Relaxed structures: Pnma Na2S5(011) on Fd-3m Si(100)

1 cell of Na2S5(011) on 8 of Si(100), with [100] along [011]; the film is strained by +1.4% and −0.8% in the plane and −0.2% along its normal. The learned potential PET-MAD placed the film on the substrate, for up to three pairs of terminations. DFT then relaxed up to 6 Å on each side of the interface, with the rest of the substrate held and the rest of the film rigid, and the same atoms of each slab alone.

The interface (16 H, 32 Na, 80 S and 136 Si atoms), relaxed in r2SCAN+rVV10:
264
Lattice="7.6806 0 0 0 15.3612 0 0 0 60.48" pbc="T T F"
H 1.923 1.659 7.315
H 5.763 1.659 7.315
H 1.923 5.5 7.315
H 5.763 5.5 7.315
H 1.923 9.34 7.315
H 5.763 9.34 7.315
H 1.923 13.18 7.315
H 5.763 13.18 7.315
H 1.915 3.691 8.464
H 5.755 3.691 8.464
H 1.915 7.531 8.464
H 5.755 7.531 8.464
H 1.915 11.371 8.464
H 5.755 11.371 8.464
H 1.915 15.211 8.464
H 5.755 15.211 8.464
Si 1.92 2.223 8.688
Si 5.76 2.223 8.688
Si 1.92 6.063 8.688
Si 5.76 6.063 8.688
Si 1.92 9.904 8.688
Si 5.76 9.904 8.688
Si 1.92 13.744 8.688
Si 5.76 13.744 8.688
Si 3.839 1.895 9.979
Si 7.679 1.895 9.979
Si 3.839 5.736 9.979
Si 7.679 5.736 9.979
Si 3.839 9.576 9.979
Si 7.679 9.576 9.979
Si 3.839 13.416 9.979
Si 7.679 13.416 9.979
Si 0 3.818 11.336
Si 3.841 3.818 11.336
Si 0 7.658 11.336
Si 3.841 7.658 11.336
Si 0 11.498 11.336
Si 3.841 11.498 11.336
Si 0 15.339 11.336
Si 3.841 15.339 11.336
Si 1.92 0.002 12.692
Si 5.76 0.002 12.692
Si 1.92 3.842 12.692
Si 5.76 3.842 12.692
Si 1.92 7.683 12.692
Si 5.76 7.683 12.692
Si 1.92 11.523 12.692
Si 5.76 11.523 12.692
Si 1.92 1.92 14.046
Si 5.76 1.92 14.046
Si 1.92 5.76 14.046
Si 5.76 5.76 14.046
Si 1.92 9.601 14.046
Si 5.76 9.601 14.046
Si 1.92 13.441 14.046
Si 5.76 13.441 14.046
Si 0 1.92 15.404
Si 3.84 1.92 15.404
Si 0 5.76 15.404
Si 3.84 5.76 15.404
Si 0 9.601 15.404
Si 3.84 9.601 15.404
Si 0 13.441 15.404
Si 3.84 13.441 15.404
Si 0 0 16.762
Si 3.84 0 16.762
Si 0 3.84 16.762
Si 3.84 3.84 16.762
Si 0 7.681 16.762
Si 3.84 7.681 16.762
Si 0 11.521 16.762
Si 3.84 11.521 16.762
Si 1.92 0 18.12
Si 5.76 0 18.12
Si 1.92 3.84 18.12
Si 5.76 3.84 18.12
Si 1.92 7.681 18.12
Si 5.76 7.681 18.12
Si 1.92 11.521 18.12
Si 5.76 11.521 18.12
Si 1.92 1.92 19.477
Si 5.76 1.92 19.477
Si 1.92 5.76 19.477
Si 5.76 5.76 19.477
Si 1.92 9.601 19.477
Si 5.76 9.601 19.477
Si 1.92 13.441 19.477
Si 5.76 13.441 19.477
Si 0 1.92 20.835
Si 3.84 1.92 20.835
Si 0 5.76 20.835
Si 3.84 5.76 20.835
Si 0 9.601 20.835
Si 3.84 9.601 20.835
Si 0 13.441 20.835
Si 3.84 13.441 20.835
Si 0 0 22.193
Si 3.84 0 22.193
Si 0 3.84 22.193
Si 3.84 3.84 22.193
Si 0 7.681 22.193
Si 3.84 7.681 22.193
Si 0 11.521 22.193
Si 3.84 11.521 22.193
Si 1.92 0 23.551
Si 5.76 0 23.551
Si 1.92 3.84 23.551
Si 5.76 3.84 23.551
Si 1.92 7.681 23.551
Si 5.76 7.681 23.551
Si 1.92 11.521 23.551
Si 5.76 11.521 23.551
Si 1.92 1.92 24.908
Si 5.76 1.92 24.908
Si 1.92 5.76 24.908
Si 5.76 5.76 24.908
Si 1.92 9.601 24.908
Si 5.76 9.601 24.908
Si 1.92 13.441 24.908
Si 5.76 13.441 24.908
Si 3.84 1.931 26.226
Si 3.84 5.731 26.208
Si 3.845 9.589 26.208
Si 3.845 13.47 26.219
Si 7.677 5.744 26.328
Si 7.678 9.605 26.33
Si 7.668 13.474 26.334
Si 7.671 1.922 26.352
Si 3.829 7.649 27.501
Si 3.845 11.524 27.496
Si 3.831 0.023 27.563
Si 3.825 3.838 27.569
Si 0.034 7.667 27.715
Si 7.663 11.545 27.719
Si 7.613 0.01 27.794
Si 7.656 3.841 27.774
Si 5.688 7.651 28.921
Si 2.017 11.516 28.942
Si 1.977 0.034 29
Si 1.993 3.893 29.028
Si 2.034 7.694 28.997
Si 5.645 11.623 28.998
Si 5.644 3.821 29.076
Si 5.592 15.338 29.126
Si 5.025 9.594 30.035
Si 2.644 9.625 30.218
Si 2.661 13.428 30.176
Si 4.853 1.926 30.323
Si 2.408 1.969 30.316
Si 2.624 5.807 30.323
Si 5.066 5.785 30.253
Si 5.077 13.421 30.445
Na 7.516 11.241 31.554
S 5.932 8.834 31.841
S 1.291 13.927 31.797
S 6.085 5.034 32.014
S 1.287 2.095 32.06
S 2.15 9.814 32.231
S 2.029 6.098 32.275
S 5.407 1.533 32.417
Na 5.306 14.253 33.298
S 5.987 10.094 33.503
S 1.106 12.624 33.514
Na 3.863 7.836 33.643
S 4.078 2.639 33.679
Na 0.422 8.077 33.738
S 6.064 6.009 33.833
Na 0.78 4.303 33.856
Na 1.781 0.409 34.175
Na 3.688 11.287 34.207
S 7.557 13.733 34.691
S 3.465 13.841 35.32
S 5.165 2.64 35.408
S 2.658 5.996 35.501
S 1.688 9.985 35.512
S 4.848 14.776 36.548
S 0.187 1.163 36.662
S 6.155 8.816 36.665
S 4.178 1.345 36.752
Na 5.067 5.163 36.78
Na 1.242 12.565 36.826
S 0.91 3.092 36.924
S 1.508 6.992 36.87
S 5.413 10.73 36.945
S 2.284 8.879 37.125
S 5.422 7.588 38.164
S 0.885 15.267 38.166
S 7.345 4.08 38.257
S 6.651 11.756 38.257
S 3.516 4.421 39.147
S 2.798 12.097 39.143
Na 5.485 2.193 39.246
Na 0.828 9.874 39.249
Na 1.237 6.107 39.482
Na 5.075 13.786 39.479
Na 1.636 2.34 39.711
Na 4.673 10.02 39.711
S 7.353 0.11 39.82
S 6.638 7.798 39.815
S 3.497 0.454 40.704
S 2.814 8.134 40.708
S 4.735 4.62 40.795
S 1.575 12.302 40.788
S 4.748 1.442 42
S 0.153 3.271 42.01
S 1.563 9.126 42.004
S 6.161 10.951 42.007
Na 5.08 7.16 42.141
Na 1.235 14.836 42.142
S 3.998 3.37 42.278
S 0.91 5.197 42.278
S 2.309 11.055 42.273
S 5.405 12.874 42.278
S 0.885 2.016 43.487
S 5.422 9.698 43.485
S 7.345 6.19 43.578
S 6.651 13.866 43.578
S 3.516 6.53 44.468
S 2.798 14.206 44.464
Na 5.485 4.303 44.568
Na 0.828 11.983 44.57
Na 5.075 0.534 44.801
Na 1.237 8.217 44.803
Na 1.636 4.45 45.033
Na 4.673 12.13 45.033
S 7.353 2.22 45.142
S 6.638 9.907 45.136
S 3.497 2.563 46.025
S 2.814 10.244 46.03
S 4.735 6.729 46.116
S 1.575 14.412 46.109
S 4.736 3.576 47.323
S 0.112 5.363 47.297
S 1.57 11.255 47.324
S 6.22 13.028 47.325
Na 1.227 1.588 47.479
Na 5.074 9.228 47.519
S 3.979 5.488 47.605
S 0.866 7.266 47.616
S 2.311 13.182 47.606
S 5.444 14.936 47.55
S 0.857 4.1 48.785
S 5.457 11.82 48.828
S 6.625 0.574 48.912
S 7.325 8.19 49.001
S 2.771 0.937 49.791
S 3.495 8.547 49.91
Na 5.455 6.242 49.976
Na 1.237 10.268 49.992
Na 0.849 14.157 49.962
Na 5.027 2.623 50.063
Na 4.606 14.261 50.244
S 7.352 4.225 50.442
Na 1.616 6.372 50.436
S 6.679 12.037 50.492
S 2.692 12.356 51.198
S 3.55 4.586 51.368
S 1.744 1.109 51.581
S 4.725 8.557 51.563
Na 4.8 11.203 52.273
S 4.626 5.496 52.845
S 1.797 13.322 52.805
S 2.635 15.21 52.939
S 3.898 7.393 53.096

The strained slab of Pnma Na2S5(011) alone (32 Na and 80 S atoms), relaxed in r2SCAN+rVV10:
112
Lattice="7.6806 0 0 0 15.3612 0 0 0 35.84" pbc="T T F"
S 7.593 14.599 7.001
S 6.455 6.785 7.136
S 0.651 1.123 7.21
S 5.596 8.661 7.256
Na 0.904 10.807 7.742
S 5.537 5.507 8.463
S 0.796 13.43 8.511
S 7.299 2.028 8.742
S 6.479 9.636 8.874
Na 5.358 0.23 9.566
S 3.427 2.402 9.623
S 2.759 9.941 9.572
Na 0.699 7.707 9.75
Na 1.112 3.989 9.997
Na 1.532 0.391 10.088
Na 4.613 7.826 10.094
Na 4.98 11.716 10.05
S 7.239 13.435 10.175
S 6.536 5.694 10.277
S 3.386 13.794 11.064
S 2.708 6.044 11.153
S 1.503 10.151 11.214
S 4.651 2.49 11.265
S 6.072 8.81 12.448
S 4.64 14.719 12.433
S 0.044 1.136 12.46
S 1.494 7.055 12.482
Na 1.143 12.759 12.531
Na 4.98 5.013 12.575
S 0.827 3.036 12.745
S 2.269 8.959 12.729
S 5.309 10.722 12.747
S 3.888 1.259 12.759
S 5.337 7.575 13.94
S 0.799 15.254 13.942
S 7.26 4.067 14.033
S 6.565 11.743 14.033
S 3.431 4.407 14.923
S 2.713 12.083 14.919
Na 5.399 2.179 15.023
Na 0.742 9.86 15.025
Na 1.151 6.094 15.258
Na 4.989 13.772 15.256
Na 1.551 2.327 15.488
Na 4.587 10.007 15.488
S 7.267 0.097 15.597
S 6.552 7.784 15.591
S 3.411 0.44 16.48
S 2.728 8.121 16.485
S 4.649 4.606 16.571
S 1.489 12.289 16.564
S 4.662 1.429 17.777
S 0.068 3.257 17.787
S 1.477 9.112 17.78
S 6.075 10.938 17.783
Na 4.994 7.147 17.917
Na 1.149 14.822 17.918
S 2.223 11.041 18.049
S 3.912 3.356 18.054
S 0.824 5.183 18.054
S 5.319 12.86 18.055
S 0.799 2.002 19.264
S 5.337 9.684 19.262
S 7.26 6.176 19.355
S 6.565 13.852 19.355
S 3.431 6.517 20.245
S 2.713 14.193 20.241
Na 5.399 4.289 20.344
Na 0.742 11.97 20.347
Na 4.989 0.52 20.577
Na 1.151 8.203 20.58
Na 1.551 4.436 20.809
Na 4.587 12.116 20.809
S 7.267 2.206 20.918
S 6.552 9.894 20.913
S 3.411 2.55 21.802
S 2.728 10.23 21.806
S 4.649 6.716 21.893
S 1.489 14.398 21.886
S 4.65 3.562 23.099
S 0.026 5.349 23.073
S 1.484 11.242 23.1
S 6.134 13.014 23.101
Na 1.141 1.574 23.256
Na 4.988 9.214 23.296
S 5.358 14.922 23.327
S 3.893 5.475 23.381
S 0.781 7.252 23.393
S 2.225 13.169 23.383
S 0.772 4.087 24.561
S 5.372 11.806 24.605
S 6.539 0.561 24.689
S 7.239 8.177 24.778
S 2.686 0.924 25.567
S 3.409 8.533 25.686
Na 0.764 14.143 25.739
Na 4.941 2.609 25.84
Na 5.369 6.228 25.753
Na 1.152 10.255 25.769
Na 4.52 14.248 26.021
S 7.266 4.212 26.219
Na 1.531 6.358 26.212
S 6.593 12.024 26.269
S 2.606 12.343 26.975
S 3.465 4.573 27.145
S 4.639 8.544 27.339
S 1.658 1.095 27.357
Na 4.714 11.19 28.05
S 4.54 5.483 28.622
S 1.712 13.309 28.581
S 2.549 15.196 28.716
S 3.813 7.38 28.872
